Relaxed point defects in Sc2GaAlO6 (R3m)

Each is one defect in a periodic cell, named by the atoms that it adds and removes. Nearby atoms may have rearranged, and its site needn't be the most stable one. Unless it was free, the lattice is the bulk crystal's, which may come from another functional.

Cl in place of one O atom (Al9ClGa9O53Sc18, charge +1), loosely relaxed in r2SCAN:
90
Lattice="-9.7188 0 0 -4.8594 8.4168 0 -1.6198 -0.9352 -11.7656" pbc="T T T"
Sc -9.715 1.874 -11.677
Sc -6.483 1.868 -11.664
Sc -3.235 1.868 -11.668
Sc -4.859 4.682 -11.67
Sc -12.953 7.484 -11.679
Sc -6.482 7.481 -11.639
O -9.714 5.613 -10.933
O -6.457 -0.015 -10.757
O -3.267 0.003 -10.753
O -11.343 2.826 -10.757
O -8.1 2.835 -10.759
O -12.943 5.599 -10.757
O -6.492 5.586 -10.754
O -9.708 0.005 -10.747
O -4.849 2.813 -10.721
Ga -9.714 5.615 -9.123
O -9.719 1.876 -8.881
O -11.324 4.683 -8.904
O -8.111 4.682 -8.889
O -12.952 7.477 -8.876
O -9.719 7.471 -8.893
O -6.489 7.474 -8.901
Ga -9.719 -0.003 -8.774
O -6.49 1.865 -8.839
O -3.226 1.866 -8.82
O -4.857 4.689 -8.818
Ga -6.477 -0.01 -8.725
Ga -3.244 -0.008 -8.717
Ga -11.327 2.814 -8.724
Ga -8.107 2.813 -8.728
Ga -4.858 2.805 -8.735
Ga -12.944 5.613 -8.724
Ga -6.49 5.608 -8.72
O -9.722 -0.002 -6.849
O -6.482 -0.032 -6.764
O -3.23 -0.039 -6.763
O -11.299 2.821 -6.765
O -8.13 2.819 -6.767
O -4.863 2.804 -6.781
O -12.924 5.636 -6.764
Cl -9.721 5.612 -6.847
O -6.51 5.638 -6.764
Sc -8.096 0.938 -5.775
Sc -1.62 0.94 -5.773
Sc -4.857 6.542 -5.778
Sc -4.86 0.942 -5.685
Sc -6.474 3.735 -5.684
Sc -3.24 3.739 -5.69
Sc -9.717 3.59 -5.427
Sc -11.468 6.622 -5.426
Sc -7.968 6.621 -5.432
O -6.507 1.855 -4.76
O -3.215 1.858 -4.771
O -4.858 4.705 -4.772
O -9.714 1.744 -4.716
O -11.35 4.669 -4.735
O -8.083 4.669 -4.729
O -13.068 7.55 -4.717
O -9.718 7.5 -4.729
O -6.367 7.547 -4.724
O -4.854 0.957 -2.978
O -9.725 3.707 -3.033
O -6.459 3.737 -2.978
O -3.248 3.738 -2.995
O -11.374 6.562 -3.034
O -8.064 6.569 -3.024
O -8.091 0.942 -2.886
O -1.632 0.951 -2.91
Al -6.48 1.871 -2.861
Al -3.236 1.882 -2.884
Al -11.365 4.662 -2.877
Al -8.075 4.657 -2.878
Al -4.849 4.676 -2.885
O -4.855 6.531 -2.907
Al -9.725 7.514 -2.878
Al -6.429 7.512 -2.855
Al -9.719 1.83 -2.823
Al -12.996 7.504 -2.824
O -11.342 4.675 -1.061
O -8.113 4.653 -1.073
O -9.747 7.482 -1.073
O -9.724 1.883 -0.997
O -6.46 1.883 -1.014
O -3.25 1.907 -1.035
O -4.833 4.65 -1.035
O -12.951 7.472 -0.997
O -6.451 7.5 -1.035
Sc -3.237 0.054 -0.028
Sc -9.756 5.59 -0.008
Sc -6.432 5.588 -0.033

Cl in place of one O atom (Al9ClGa9O53Sc18, charge -1), loosely relaxed in r2SCAN:
90
Lattice="-9.7188 0 0 -4.8594 8.4168 0 -1.6198 -0.9352 -11.7656" pbc="T T T"
Sc -9.687 1.881 -11.659
Sc -4.853 4.672 -11.67
Sc -12.943 7.481 -11.688
Sc -6.473 1.862 -11.649
Sc -3.22 1.859 -11.622
Sc -8.074 4.666 -11.631
Sc -6.474 7.449 -11.592
O -9.859 5.705 -11.059
O -6.433 -0.068 -10.822
O -3.293 -0.037 -10.776
O -8.064 2.791 -10.8
O -11.32 2.859 -10.77
O -12.904 5.606 -10.826
O -6.43 5.569 -10.773
O -9.706 0.007 -10.739
O -4.833 2.809 -10.744
O -8.347 4.82 -9.237
Ga -9.889 5.719 -9.235
O -6.429 1.746 -8.907
O -3.188 1.844 -8.883
O -9.615 1.92 -8.884
O -11.359 4.687 -8.862
O -4.722 4.694 -8.861
O -6.47 7.382 -8.916
O -12.951 7.478 -8.886
Ga -9.731 0.016 -8.76
O -9.732 7.501 -8.84
Ga -3.204 -0.053 -8.733
Ga -6.485 -0.04 -8.689
Ga -11.266 2.806 -8.741
Ga -4.876 2.817 -8.743
Ga -7.901 2.995 -8.656
Ga -6.539 5.34 -8.658
Ga -12.925 5.638 -8.685
Cl -9.668 5.576 -6.88
O -9.71 -0.008 -6.829
O -3.236 -0.032 -6.764
O -11.309 2.825 -6.769
O -4.781 2.753 -6.794
O -6.507 -0.033 -6.72
O -8.246 2.763 -6.688
O -12.932 5.659 -6.713
O -6.515 5.768 -6.698
Sc -6.504 3.757 -5.992
Sc -1.622 0.944 -5.844
Sc -8.099 0.951 -5.698
Sc -4.865 0.958 -5.659
Sc -3.256 3.738 -5.657
Sc -4.868 6.537 -5.69
Sc -11.463 6.611 -5.466
Sc -9.707 3.584 -5.403
Sc -7.96 6.614 -5.416
O -3.183 1.846 -4.76
O -6.494 1.921 -4.779
O -4.918 4.656 -4.79
O -9.776 1.728 -4.673
O -8.036 4.644 -4.73
O -11.349 4.668 -4.737
O -13.042 7.542 -4.692
O -9.728 7.497 -4.743
O -6.386 7.6 -4.688
O -4.854 0.971 -3.023
O -9.72 3.706 -3.041
O -3.266 3.747 -3.036
O -11.379 6.545 -3.046
O -4.853 6.52 -2.959
O -8.069 6.568 -3.038
O -8.088 0.953 -2.923
Al -6.477 1.898 -2.875
Al -3.234 1.893 -2.897
O -6.46 3.733 -2.894
Al -8.048 4.648 -2.881
Al -11.375 4.656 -2.895
Al -4.88 4.664 -2.874
Al -9.74 7.517 -2.926
O -1.648 0.943 -2.833
Al -9.733 1.824 -2.799
Al -12.992 7.502 -2.825
Al -6.427 7.507 -2.837
O -9.784 7.508 -1.157
O -3.255 1.956 -1.064
O -11.36 4.631 -1.094
O -8.114 4.658 -1.074
O -9.707 1.881 -0.983
O -6.462 1.853 -1.028
O -4.829 4.671 -1.027
O -12.963 7.484 -1.019
O -6.424 7.454 -1.031
Sc -3.25 0.072 -0.149
Sc -9.778 5.594 -0.111

Cl in place of one O atom (Al9ClGa9O53Sc18, atomic moments summing to 0.8 μB), loosely relaxed in r2SCAN:
90
Lattice="-9.7188 0 0 -4.8594 8.4168 0 -1.6198 -0.9352 -11.7656" pbc="T T T"
Sc -12.956 1.884 -11.729
Sc -9.716 1.881 -11.717
Sc -6.474 1.866 -11.724
Sc -11.338 4.691 -11.744
Sc -8.092 4.678 -11.657
Sc -4.857 4.678 -11.657
Sc -12.95 7.482 -11.704
Sc -9.722 7.484 -11.708
O -6.477 5.595 -10.974
O -6.479 -0.006 -10.788
O -8.089 2.773 -10.762
O -4.862 2.775 -10.768
O -12.912 5.631 -10.786
O -9.759 5.629 -10.791
O -9.72 0.03 -10.728
O -3.228 0.029 -10.73
O -11.334 2.82 -10.749
O -8.201 4.691 -8.988
O -4.757 4.688 -8.993
O -6.472 1.791 -8.874
Cl -6.473 7.192 -8.874
O -12.917 7.475 -8.888
O -9.758 7.479 -8.89
Ga -6.478 -0.021 -8.75
O -9.69 1.939 -8.833
O -3.261 1.939 -8.837
Ga -11.335 2.833 -8.764
O -11.337 4.692 -8.823
Ga -9.542 0.117 -8.741
Ga -3.408 0.116 -8.746
Ga -8.037 2.817 -8.748
Ga -4.909 2.818 -8.749
Ga -12.928 5.628 -8.742
Ga -9.748 5.633 -8.746
Ga -6.479 4.9 -8.265
O -9.701 0.013 -6.82
O -6.482 -0.012 -6.801
O -3.249 0.011 -6.825
O -11.339 2.806 -6.81
O -8.082 2.825 -6.771
O -4.868 2.834 -6.772
O -12.989 5.636 -6.793
O -9.686 5.643 -6.794
O -6.478 5.589 -6.57
Sc -8.094 0.949 -5.71
Sc -4.861 0.95 -5.729
Sc -1.618 0.96 -5.703
Sc -9.722 3.746 -5.739
Sc -3.232 3.743 -5.715
Sc -11.337 6.552 -5.691
Sc -8.115 6.557 -5.59
Sc -4.838 6.559 -5.606
Sc -6.478 3.715 -5.491
O -9.717 1.885 -4.781
O -3.245 1.871 -4.776
O -11.333 4.679 -4.783
O -12.941 7.507 -4.759
O -9.739 7.52 -4.765
O -6.472 7.532 -4.758
O -6.472 1.811 -4.748
O -8.156 4.665 -4.737
O -4.804 4.675 -4.726
O -6.485 3.733 -3.054
O -8.111 0.95 -2.982
O -4.852 0.952 -2.96
O -1.614 0.962 -2.99
O -9.734 3.741 -2.963
O -3.216 3.734 -2.974
O -11.334 6.546 -2.999
O -8.103 6.556 -3.033
O -4.856 6.562 -2.992
Al -9.721 1.887 -2.894
Al -6.482 1.853 -2.873
Al -3.232 1.878 -2.885
Al -11.337 4.676 -2.889
Al -8.121 4.675 -2.877
Al -4.834 4.672 -2.867
Al -12.943 7.498 -2.886
Al -9.725 7.502 -2.89
Al -6.483 7.51 -2.889
O -6.496 1.879 -1.051
O -4.87 4.627 -1.066
O -8.086 4.673 -1.062
O -12.916 7.514 -1.063
O -9.714 7.489 -1.068
O -6.516 7.514 -1.07
O -9.714 1.877 -1.049
O -3.219 1.866 -1.046
O -11.336 4.681 -1.049
Sc -4.856 8.388 -0.013

Cl in place of one O atom (Al9ClGa9O53Sc18, charge +1), relaxed in HSE06:
90
Lattice="-9.7188 0 0 -4.8594 8.4168 0 -1.6198 -0.9352 -11.7656" pbc="T T T"
Sc -9.714 1.871 -11.685
Sc -6.483 1.867 -11.672
Sc -3.235 1.865 -11.677
Sc -4.86 4.682 -11.678
Sc -12.954 7.485 -11.687
Sc -6.481 7.48 -11.646
O -9.717 5.611 -10.948
O -9.709 0.005 -10.751
O -6.46 -0.015 -10.762
O -3.261 0.004 -10.758
O -11.342 2.822 -10.763
O -8.101 2.83 -10.763
O -12.946 5.6 -10.763
O -6.487 5.59 -10.758
O -4.847 2.812 -10.725
Ga -9.717 5.615 -9.144
O -9.719 1.884 -8.87
O -11.326 4.687 -8.903
O -8.11 4.689 -8.893
O -12.95 7.481 -8.867
O -9.717 7.47 -8.894
O -6.486 7.482 -8.891
Ga -9.715 0.006 -8.774
O -6.492 1.866 -8.827
O -3.226 1.867 -8.807
O -4.858 4.696 -8.806
Ga -6.474 -0.012 -8.722
Ga -3.243 -0.009 -8.714
Ga -11.327 2.82 -8.721
Ga -8.109 2.821 -8.724
Ga -4.858 2.81 -8.734
Ga -12.943 5.62 -8.722
Ga -6.492 5.618 -8.716
Cl -9.72 5.61 -6.858
O -9.721 -0.001 -6.846
O -6.481 -0.031 -6.758
O -3.231 -0.039 -6.757
O -11.302 2.821 -6.758
O -8.127 2.82 -6.759
O -4.863 2.803 -6.779
O -12.926 5.634 -6.757
O -6.509 5.637 -6.757
Sc -8.092 0.94 -5.777
Sc -1.621 0.94 -5.775
Sc -4.856 6.541 -5.779
Sc -4.86 0.941 -5.69
Sc -6.474 3.735 -5.689
Sc -3.241 3.738 -5.694
Sc -9.717 3.592 -5.43
Sc -11.466 6.62 -5.43
Sc -7.97 6.619 -5.433
O -6.504 1.856 -4.759
O -3.216 1.858 -4.772
O -4.858 4.702 -4.773
O -9.714 1.746 -4.72
O -11.35 4.669 -4.736
O -8.084 4.667 -4.731
O -13.064 7.548 -4.721
O -9.718 7.498 -4.732
O -6.369 7.544 -4.725
O -4.856 0.955 -2.97
O -9.725 3.703 -3.039
O -6.46 3.736 -2.97
O -3.251 3.736 -2.988
O -11.376 6.562 -3.04
O -8.064 6.567 -3.032
O -8.092 0.94 -2.88
O -1.632 0.948 -2.901
Al -6.48 1.87 -2.859
Al -3.237 1.879 -2.885
Al -11.367 4.66 -2.879
Al -8.075 4.656 -2.88
Al -4.851 4.675 -2.885
O -4.855 6.531 -2.899
Al -9.724 7.512 -2.881
Al -6.43 7.51 -2.852
Al -9.719 1.826 -2.825
Al -12.998 7.504 -2.825
O -11.342 4.673 -1.062
O -8.114 4.656 -1.073
O -9.743 7.478 -1.074
O -9.722 1.881 -0.995
O -6.461 1.88 -1.008
O -3.249 1.904 -1.031
O -4.833 4.65 -1.031
O -12.95 7.472 -0.995
O -6.454 7.495 -1.03
Sc -3.236 0.053 -0.027
Sc -9.758 5.588 -0.01
Sc -6.43 5.587 -0.029

Cl in place of one O atom (Al9ClGa9O53Sc18, charge -1), loosely relaxed in HSE06:
90
Lattice="-9.7188 0 0 -4.8594 8.4168 0 -1.6198 -0.9352 -11.7656" pbc="T T T"
Sc -9.689 1.879 -11.666
Sc -6.474 1.86 -11.668
Sc -4.853 4.674 -11.686
Sc -12.945 7.482 -11.709
Sc -3.223 1.86 -11.629
Sc -8.069 4.664 -11.641
Sc -6.473 7.453 -11.594
O -9.851 5.697 -11.058
O -6.444 -0.064 -10.839
O -3.285 -0.029 -10.78
O -8.063 2.791 -10.813
O -4.838 2.812 -10.752
O -11.323 2.853 -10.776
O -12.91 5.612 -10.844
O -6.428 5.569 -10.783
O -9.701 0.005 -10.748
O -8.35 4.824 -9.229
Ga -9.881 5.718 -9.243
O -6.426 1.729 -8.892
O -9.626 1.923 -8.878
O -3.199 1.852 -8.87
O -11.358 4.695 -8.868
O -6.475 7.397 -8.91
O -12.947 7.48 -8.876
Ga -9.731 0.02 -8.766
O -4.703 4.705 -8.841
O -9.736 7.501 -8.847
Ga -6.485 -0.042 -8.684
Ga -3.208 -0.044 -8.723
Ga -11.273 2.809 -8.733
Ga -4.9 2.833 -8.739
Ga -7.886 3 -8.66
Ga -6.535 5.326 -8.662
Ga -12.919 5.647 -8.682
Cl -9.674 5.578 -6.87
O -9.716 -0.005 -6.831
O -3.235 -0.03 -6.756
O -11.311 2.821 -6.761
O -4.786 2.754 -6.782
O -6.505 -0.042 -6.71
O -8.241 2.765 -6.683
O -12.924 5.661 -6.703
O -6.516 5.761 -6.692
Sc -6.503 3.756 -5.986
Sc -1.622 0.942 -5.832
Sc -8.1 0.948 -5.709
Sc -4.865 0.956 -5.666
Sc -3.255 3.737 -5.666
Sc -4.868 6.539 -5.703
Sc -11.463 6.61 -5.455
Sc -9.705 3.584 -5.403
Sc -7.96 6.612 -5.416
O -3.186 1.846 -4.761
O -6.495 1.913 -4.781
O -4.911 4.661 -4.792
O -9.77 1.731 -4.679
O -8.043 4.646 -4.732
O -11.348 4.664 -4.735
O -13.047 7.543 -4.697
O -9.724 7.495 -4.74
O -6.386 7.593 -4.693
O -4.855 0.969 -3.016
O -9.718 3.703 -3.042
O -3.266 3.744 -3.027
O -11.382 6.547 -3.047
O -4.857 6.52 -2.95
O -8.065 6.565 -3.041
O -8.088 0.951 -2.917
Al -6.478 1.896 -2.88
Al -3.233 1.888 -2.897
O -6.46 3.733 -2.89
Al -8.048 4.646 -2.881
Al -11.374 4.654 -2.895
Al -4.879 4.663 -2.879
Al -9.736 7.514 -2.924
O -1.644 0.941 -2.83
Al -9.731 1.822 -2.8
Al -12.997 7.502 -2.828
Al -6.428 7.506 -2.835
O -9.774 7.502 -1.155
O -3.25 1.946 -1.061
O -11.354 4.633 -1.094
O -8.116 4.658 -1.074
O -9.707 1.88 -0.981
O -6.467 1.857 -1.031
O -4.829 4.672 -1.028
O -12.969 7.485 -1.022
O -6.426 7.457 -1.026
Sc -3.249 0.07 -0.133
Sc -9.778 5.592 -0.103
